Relaxed structures: P63/mmc Ta2GaC(0001) on P-62m SrAs(10-10)

12 cells of Ta2GaC(0001) on 2 of SrAs(10-10), with [11-20] along [0001]; the film is strained by +2.7% and +0.8% in the plane and −1.7% along its normal. The learned potential PET-MAD placed the film on the substrate, for up to three pairs of terminations. DFT then relaxed up to 6 Å on each side of the interface, with the rest of the substrate held and the rest of the film rigid, and the same atoms of each slab alone.

The interface (48 As, 24 C, 24 Ga, 48 Sr and 48 Ta atoms), relaxed in r2SCAN+rVV10:
192
Lattice="6.2422 0 0 0 16.5257 0 0 0 53.76" pbc="T T F"
Sr 3.122 2.33 6.915
Sr 3.122 10.593 6.915
As 1.247 0.028 7.008
As 4.988 0.028 7.003
As 1.247 8.291 7.008
As 4.988 8.29 7.003
Sr 0.001 5.605 7.144
Sr 0.001 13.867 7.144
As 1.867 4.143 9.201
As 4.378 4.144 9.199
As 1.867 12.405 9.201
As 4.378 12.407 9.199
Sr 3.121 7.087 9.296
Sr 3.121 15.35 9.296
Sr 6.239 1.588 9.356
Sr 6.239 9.851 9.356
Sr 0 5.413 11.508
Sr 0 13.676 11.508
As 1.277 0 11.673
As 4.966 0 11.673
As 1.277 8.263 11.673
As 4.966 8.263 11.673
Sr 3.121 2.665 11.828
Sr 3.121 10.927 11.828
Sr 3.121 6.796 13.903
Sr 3.121 15.059 13.903
As 1.277 4.131 14.058
As 4.966 4.131 14.058
As 1.277 12.394 14.058
As 4.966 12.394 14.058
Sr 0 1.282 14.223
Sr 0 9.545 14.223
As 1.875 0 16.444
As 4.367 0 16.444
Sr 3.121 2.934 16.444
Sr 0 5.699 16.444
As 1.875 8.263 16.444
As 4.367 8.263 16.444
Sr 3.121 11.196 16.444
Sr 0 13.962 16.444
Sr 0 1.282 18.664
Sr 0 9.545 18.664
As 1.277 4.131 18.829
As 4.966 4.131 18.829
As 1.277 12.394 18.829
As 4.966 12.394 18.829
Sr 3.121 6.796 18.984
Sr 3.121 15.059 18.984
Sr 3.121 2.665 21.059
Sr 3.121 10.927 21.059
As 1.277 0 21.214
As 4.966 0 21.214
As 1.277 8.263 21.214
As 4.966 8.263 21.214
Sr 0 5.413 21.379
Sr 0 13.676 21.379
Sr 0 1.567 23.599
As 1.875 4.131 23.599
As 4.367 4.131 23.599
Sr 3.121 7.065 23.599
Sr 0 9.83 23.599
As 1.875 12.394 23.599
As 4.367 12.394 23.599
Sr 3.121 15.328 23.599
Sr 0 5.413 25.82
Sr 0 13.676 25.82
As 1.277 0 25.985
As 4.966 0 25.985
As 1.277 8.263 25.985
As 4.966 8.263 25.985
Sr 3.121 2.665 26.14
Sr 3.121 10.927 26.14
Sr 3.121 6.796 28.215
Sr 3.121 15.059 28.215
As 1.277 4.131 28.37
As 4.966 4.131 28.37
As 1.277 12.394 28.37
As 4.966 12.394 28.37
Sr 0 1.282 28.535
Sr 0 9.545 28.535
As 1.852 0.004 30.649
As 4.391 0.004 30.649
As 1.838 8.272 30.558
As 4.404 8.272 30.558
Sr 3.122 2.937 30.839
Sr 3.122 11.104 30.78
Sr 0 5.644 30.909
Sr 0 13.858 30.903
Sr 0.001 9.46 32.726
Sr 0.001 1.383 32.815
Sr 3.122 6.887 32.87
Sr 3.122 14.927 32.907
As 1.561 4.27 33.536
As 4.684 4.27 33.536
As 1.556 12.086 33.605
As 4.689 12.086 33.605
Ta 0.002 5.392 35.531
Ta 3.123 10.941 35.558
Ta 0.002 11.015 35.63
Ta 1.566 2.641 35.672
Ta 4.679 2.641 35.672
Ta 3.123 5.342 35.655
Ta 1.557 8.171 35.712
Ta 4.688 8.171 35.712
Ta 1.552 13.754 35.695
Ta 4.694 13.754 35.695
Ta 0.002 16.43 35.762
Ta 3.123 16.471 35.768
C 1.544 4.487 36.843
C 4.701 4.487 36.843
C 0.002 7.224 36.828
C 3.123 7.22 36.844
C 1.562 10.034 36.808
C 4.683 10.034 36.808
C 0.002 12.778 36.848
C 3.123 12.759 36.798
C 0.002 1.777 36.893
C 3.123 1.79 36.892
C 1.571 15.545 36.933
C 4.674 15.545 36.933
Ta 1.553 6.338 38.046
Ta 4.692 6.338 38.046
Ta 0.002 9.106 38.049
Ta 1.575 11.826 38.046
Ta 4.67 11.826 38.046
Ta 1.561 0.846 38.108
Ta 4.684 0.846 38.108
Ta 0.002 3.597 38.069
Ta 3.123 3.591 38.078
Ta 3.123 9.104 38.051
Ta 0.002 14.587 38.096
Ta 3.123 14.578 38.087
Ga 1.562 2.647 40.197
Ga 4.683 2.647 40.197
Ga 0.002 5.401 40.197
Ga 3.123 5.401 40.197
Ga 1.562 8.156 40.197
Ga 4.683 8.156 40.197
Ga 0.002 10.91 40.197
Ga 3.123 10.91 40.197
Ga 1.562 13.664 40.197
Ga 4.683 13.664 40.197
Ga 0.002 16.419 40.197
Ga 3.123 16.419 40.197
Ta 1.562 0.838 42.321
Ta 4.683 0.838 42.321
Ta 0.001 3.592 42.321
Ta 3.122 3.592 42.321
Ta 1.562 6.346 42.321
Ta 4.683 6.346 42.321
Ta 0.001 9.1 42.321
Ta 3.122 9.1 42.321
Ta 1.562 11.855 42.321
Ta 4.683 11.855 42.321
Ta 0.001 14.609 42.321
Ta 3.122 14.609 42.321
C 0.003 1.757 43.547
C 3.124 1.757 43.547
C 1.563 4.511 43.547
C 4.685 4.511 43.547
C 0.003 7.266 43.547
C 3.124 7.266 43.547
C 1.563 10.02 43.547
C 4.685 10.02 43.547
C 0.003 12.774 43.547
C 3.124 12.774 43.547
C 1.563 15.528 43.547
C 4.685 15.528 43.547
Ta 1.563 2.681 44.759
Ta 4.684 2.681 44.759
Ta 0.002 5.435 44.759
Ta 3.123 5.435 44.759
Ta 1.563 8.19 44.759
Ta 4.684 8.19 44.759
Ta 0.002 10.944 44.759
Ta 3.123 10.944 44.759
Ta 1.563 13.698 44.759
Ta 4.684 13.698 44.759
Ta 0.002 16.452 44.759
Ta 3.123 16.452 44.759
Ga 1.564 0.845 46.858
Ga 4.686 0.845 46.858
Ga 0.004 3.599 46.858
Ga 3.125 3.599 46.858
Ga 1.564 6.353 46.858
Ga 4.686 6.353 46.858
Ga 0.004 9.107 46.858
Ga 3.125 9.107 46.858
Ga 1.564 11.862 46.858
Ga 4.686 11.862 46.858
Ga 0.004 14.616 46.858
Ga 3.125 14.616 46.858

The strained slab of P63/mmc Ta2GaC(0001) alone (24 C, 24 Ga and 48 Ta atoms), relaxed in r2SCAN+rVV10:
96
Lattice="6.2422 0 0 0 16.5257 0 0 0 25.6" pbc="T T F"
Ta 1.561 2.674 7.242
Ta 4.682 2.674 7.242
Ta 0 5.429 7.242
Ta 3.122 5.428 7.242
Ta 1.561 8.183 7.242
Ta 4.682 8.183 7.242
Ta 0 10.937 7.242
Ta 3.122 10.937 7.242
Ta 1.561 13.691 7.242
Ta 4.682 13.691 7.242
Ta 0 16.446 7.242
Ta 3.122 16.445 7.242
C 0.001 1.754 8.385
C 3.122 1.754 8.385
C 1.561 4.508 8.385
C 4.682 4.508 8.385
C 0.001 7.263 8.385
C 3.122 7.263 8.385
C 1.561 10.017 8.385
C 4.682 10.017 8.385
C 0.001 12.771 8.385
C 3.122 12.771 8.385
C 1.561 15.525 8.385
C 4.682 15.525 8.385
Ta 1.561 0.833 9.613
Ta 4.682 0.833 9.613
Ta 0.001 3.587 9.613
Ta 3.122 3.587 9.613
Ta 1.561 6.341 9.613
Ta 4.682 6.341 9.613
Ta 0.001 9.096 9.613
Ta 3.122 9.096 9.613
Ta 1.561 11.85 9.613
Ta 4.682 11.85 9.613
Ta 0.001 14.604 9.613
Ta 3.122 14.604 9.613
Ga 1.561 2.648 11.74
Ga 4.683 2.648 11.74
Ga 0.001 5.403 11.74
Ga 3.122 5.403 11.74
Ga 1.561 8.157 11.74
Ga 4.683 8.157 11.74
Ga 0.001 10.911 11.74
Ga 3.122 10.911 11.74
Ga 1.561 13.665 11.74
Ga 4.683 13.665 11.74
Ga 0.001 16.42 11.74
Ga 3.122 16.42 11.74
Ta 1.561 0.839 13.864
Ta 4.682 0.839 13.864
Ta 0 3.593 13.864
Ta 3.121 3.593 13.864
Ta 1.561 6.348 13.864
Ta 4.682 6.348 13.864
Ta 0 9.102 13.864
Ta 3.121 9.102 13.864
Ta 1.561 11.856 13.864
Ta 4.682 11.856 13.864
Ta 0 14.61 13.864
Ta 3.121 14.61 13.864
C 0.002 1.758 15.09
C 3.123 1.758 15.09
C 1.563 4.513 15.09
C 4.684 4.513 15.09
C 0.002 7.267 15.09
C 3.123 7.267 15.09
C 1.563 10.021 15.09
C 4.684 10.021 15.09
C 0.002 12.775 15.09
C 3.123 12.775 15.09
C 1.563 15.53 15.09
C 4.684 15.53 15.09
Ta 1.562 2.682 16.302
Ta 4.683 2.682 16.302
Ta 0.001 5.436 16.302
Ta 3.122 5.436 16.302
Ta 1.562 8.191 16.302
Ta 4.683 8.191 16.302
Ta 0.001 10.945 16.302
Ta 3.122 10.945 16.302
Ta 1.562 13.699 16.302
Ta 4.683 13.699 16.302
Ta 0.001 16.454 16.302
Ta 3.122 16.454 16.302
Ga 1.563 0.846 18.401
Ga 4.685 0.846 18.401
Ga 0.003 3.6 18.401
Ga 3.124 3.6 18.401
Ga 1.563 6.355 18.401
Ga 4.685 6.355 18.401
Ga 0.003 9.109 18.401
Ga 3.124 9.109 18.401
Ga 1.563 11.863 18.401
Ga 4.685 11.863 18.401
Ga 0.003 14.617 18.401
Ga 3.124 14.617 18.401

The interface (48 As, 24 C, 24 Ga, 48 Sr and 48 Ta atoms), relaxed in r2SCAN+rVV10:
192
Lattice="6.2422 0 0 0 16.5257 0 0 0 53.76" pbc="T T F"
Sr 3.122 2.33 6.991
Sr 3.122 10.593 6.991
As 1.247 0.028 7.083
As 4.988 0.028 7.078
As 1.247 8.291 7.083
As 4.988 8.29 7.078
Sr 0.001 5.605 7.219
Sr 0.001 13.867 7.219
As 1.867 4.143 9.277
As 4.378 4.144 9.274
As 1.867 12.405 9.277
As 4.378 12.407 9.274
Sr 6.239 1.588 9.431
Sr 3.121 7.087 9.371
Sr 6.239 9.851 9.431
Sr 3.121 15.35 9.371
Sr 0 5.413 11.584
Sr 0 13.676 11.584
As 1.277 0 11.748
As 4.966 0 11.748
As 1.277 8.263 11.748
As 4.966 8.263 11.748
Sr 3.121 2.665 11.904
Sr 3.121 10.927 11.904
Sr 3.121 6.796 13.978
Sr 3.121 15.059 13.978
As 1.277 4.131 14.134
As 4.966 4.131 14.134
As 1.277 12.394 14.134
As 4.966 12.394 14.134
Sr 0 1.282 14.298
Sr 0 9.545 14.298
As 1.875 0 16.519
As 4.367 0 16.519
Sr 3.121 2.934 16.519
Sr 0 5.699 16.519
As 1.875 8.263 16.519
As 4.367 8.263 16.519
Sr 3.121 11.196 16.519
Sr 0 13.962 16.519
Sr 0 1.282 18.739
Sr 0 9.545 18.739
As 1.277 4.131 18.904
As 4.966 4.131 18.904
As 1.277 12.394 18.904
As 4.966 12.394 18.904
Sr 3.121 6.796 19.06
Sr 3.121 15.059 19.06
Sr 3.121 2.665 21.134
Sr 3.121 10.927 21.134
As 1.277 0 21.29
As 4.966 0 21.29
As 1.277 8.263 21.29
As 4.966 8.263 21.29
Sr 0 5.413 21.454
Sr 0 13.676 21.454
Sr 0 1.567 23.675
As 1.875 4.131 23.675
As 4.367 4.131 23.675
Sr 3.121 7.065 23.675
Sr 0 9.83 23.675
As 1.875 12.394 23.675
As 4.367 12.394 23.675
Sr 3.121 15.328 23.675
Sr 0 5.413 25.895
Sr 0 13.676 25.895
As 1.277 0 26.06
As 4.966 0 26.06
As 1.277 8.263 26.06
As 4.966 8.263 26.06
Sr 3.121 2.665 26.215
Sr 3.121 10.927 26.215
Sr 3.121 6.796 28.29
Sr 3.121 15.059 28.29
As 1.277 4.131 28.445
As 4.966 4.131 28.445
As 1.277 12.394 28.445
As 4.966 12.394 28.445
Sr 0 1.282 28.61
Sr 0 9.545 28.61
As 1.824 0.034 30.771
As 4.325 0.023 30.775
Sr 0.082 5.777 30.783
As 1.917 8.285 30.774
As 4.417 8.297 30.769
Sr 6.159 14.04 30.784
Sr 3.183 2.918 30.852
Sr 3.06 11.181 30.852
Sr 6.139 1.229 33.057
Sr 0.104 9.489 33.057
As 5.337 4.279 33.231
Sr 3.201 6.813 33.244
As 0.909 12.537 33.225
Sr 3.041 15.077 33.248
As 1.593 4.034 33.284
As 4.653 12.3 33.283
Ga 3.826 1.205 35.427
Ga 2.423 9.456 35.427
Ga 0.843 7.289 35.478
Ga 5.402 15.559 35.48
Ga 5.204 4.5 35.645
Ga 4.685 8.142 35.63
Ga 1.05 12.729 35.639
Ga 1.558 16.41 35.633
Ga 0.953 2.354 35.739
Ga 2.265 4.758 35.662
Ga 5.291 10.612 35.74
Ga 3.985 13.023 35.663
Ta 5.469 1.199 37.726
Ta 2.338 6.749 37.729
Ta 0.784 9.462 37.726
Ta 3.916 15.01 37.73
Ta 0.736 3.956 37.793
Ta 3.843 3.972 37.807
Ta 5.481 6.732 37.804
Ta 2.409 12.237 37.807
Ta 5.517 12.218 37.792
Ta 0.772 14.995 37.805
Ta 2.355 1.217 37.876
Ta 3.896 9.48 37.876
C 0.772 0.288 39.009
C 3.93 0.288 39
C 5.433 3.033 38.988
C 2.313 3.057 39.026
C 0.794 5.811 38.973
C 3.894 5.794 38.968
C 2.322 8.551 39
C 5.481 8.552 39.008
C 0.819 11.296 38.988
C 3.939 11.319 39.025
C 2.359 14.058 38.968
C 5.458 14.074 38.973
Ta 0.761 2.127 40.217
Ta 3.902 2.122 40.223
Ta 2.33 4.895 40.2
Ta 5.457 4.883 40.205
Ta 0.79 7.64 40.204
Ta 3.9 7.606 40.211
Ta 2.35 10.385 40.223
Ta 5.491 10.39 40.217
Ta 0.795 13.145 40.205
Ta 3.923 13.158 40.2
Ta 2.353 15.869 40.211
Ta 5.462 15.903 40.205
Ga 2.345 1.192 42.318
Ga 5.466 1.192 42.318
Ga 0.785 3.946 42.318
Ga 3.906 3.946 42.318
Ga 2.345 6.7 42.318
Ga 5.466 6.7 42.318
Ga 0.785 9.454 42.318
Ga 3.906 9.454 42.318
Ga 2.345 12.209 42.318
Ga 5.466 12.209 42.318
Ga 0.785 14.963 42.318
Ga 3.906 14.963 42.318
Ta 0.787 2.125 44.427
Ta 3.908 2.125 44.427
Ta 2.347 4.879 44.427
Ta 5.469 4.879 44.427
Ta 0.787 7.634 44.427
Ta 3.908 7.634 44.427
Ta 2.347 10.388 44.427
Ta 5.469 10.388 44.427
Ta 0.787 13.142 44.427
Ta 3.908 13.142 44.427
Ta 2.347 15.896 44.427
Ta 5.469 15.896 44.427
C 0.789 0.293 45.616
C 3.91 0.293 45.616
C 2.35 3.048 45.616
C 5.471 3.048 45.616
C 0.789 5.802 45.616
C 3.91 5.802 45.616
C 2.35 8.556 45.616
C 5.471 8.556 45.616
C 0.789 11.311 45.616
C 3.91 11.311 45.616
C 2.35 14.065 45.616
C 5.471 14.065 45.616
Ta 2.349 1.211 46.856
Ta 5.47 1.211 46.856
Ta 0.789 3.966 46.856
Ta 3.91 3.966 46.856
Ta 2.349 6.72 46.856
Ta 5.47 6.72 46.856
Ta 0.789 9.474 46.856
Ta 3.91 9.474 46.856
Ta 2.349 12.228 46.856
Ta 5.47 12.228 46.856
Ta 0.789 14.983 46.856
Ta 3.91 14.983 46.856

The strained slab of P63/mmc Ta2GaC(0001) alone (24 C, 24 Ga and 48 Ta atoms), relaxed in r2SCAN+rVV10:
96
Lattice="6.2422 0 0 0 16.5257 0 0 0 25.6" pbc="T T F"
Ga 0.785 2.192 7.187
Ga 3.906 2.192 7.187
Ga 2.345 4.947 7.187
Ga 5.466 4.947 7.187
Ga 0.785 7.701 7.187
Ga 3.906 7.701 7.187
Ga 2.345 10.455 7.187
Ga 5.466 10.455 7.187
Ga 0.785 13.209 7.187
Ga 3.906 13.209 7.187
Ga 2.345 15.964 7.187
Ga 5.466 15.964 7.187
Ta 2.345 1.275 9.353
Ta 5.466 1.275 9.353
Ta 0.784 4.029 9.353
Ta 3.905 4.029 9.353
Ta 2.345 6.784 9.353
Ta 5.466 6.784 9.353
Ta 0.784 9.538 9.353
Ta 3.905 9.538 9.353
Ta 2.345 12.292 9.353
Ta 5.466 12.292 9.353
Ta 0.784 15.046 9.353
Ta 3.905 15.046 9.353
C 0.784 0.346 10.557
C 3.905 0.346 10.557
C 2.345 3.101 10.557
C 5.466 3.101 10.557
C 0.784 5.855 10.557
C 3.905 5.855 10.557
C 2.345 8.609 10.557
C 5.466 8.609 10.557
C 0.784 11.364 10.557
C 3.905 11.364 10.557
C 2.345 14.118 10.557
C 5.466 14.118 10.557
Ta 0.784 2.177 11.764
Ta 3.905 2.177 11.764
Ta 2.345 4.931 11.764
Ta 5.466 4.931 11.764
Ta 0.784 7.685 11.764
Ta 3.905 7.685 11.764
Ta 2.345 10.44 11.764
Ta 5.466 10.44 11.764
Ta 0.784 13.194 11.764
Ta 3.905 13.194 11.764
Ta 2.345 15.948 11.764
Ta 5.466 15.948 11.764
Ga 2.344 1.244 13.862
Ga 5.465 1.244 13.862
Ga 0.784 3.999 13.862
Ga 3.905 3.999 13.862
Ga 2.344 6.753 13.862
Ga 5.465 6.753 13.862
Ga 0.784 9.507 13.862
Ga 3.905 9.507 13.862
Ga 2.344 12.261 13.862
Ga 5.465 12.261 13.862
Ga 0.784 15.016 13.862
Ga 3.905 15.016 13.862
Ta 0.786 2.178 15.971
Ta 3.907 2.178 15.971
Ta 2.346 4.932 15.971
Ta 5.467 4.932 15.971
Ta 0.786 7.686 15.971
Ta 3.907 7.686 15.971
Ta 2.346 10.441 15.971
Ta 5.467 10.441 15.971
Ta 0.786 13.195 15.971
Ta 3.907 13.195 15.971
Ta 2.346 15.949 15.971
Ta 5.467 15.949 15.971
C 0.788 0.346 17.16
C 3.909 0.346 17.16
C 2.349 3.1 17.16
C 5.47 3.1 17.16
C 0.788 5.855 17.16
C 3.909 5.855 17.16
C 2.349 8.609 17.16
C 5.47 8.609 17.16
C 0.788 11.363 17.16
C 3.909 11.363 17.16
C 2.349 14.118 17.16
C 5.47 14.118 17.16
Ta 2.348 1.264 18.4
Ta 5.469 1.264 18.4
Ta 0.788 4.018 18.4
Ta 3.909 4.018 18.4
Ta 2.348 6.772 18.4
Ta 5.469 6.772 18.4
Ta 0.788 9.527 18.4
Ta 3.909 9.527 18.4
Ta 2.348 12.281 18.4
Ta 5.469 12.281 18.4
Ta 0.788 15.035 18.4
Ta 3.909 15.035 18.4
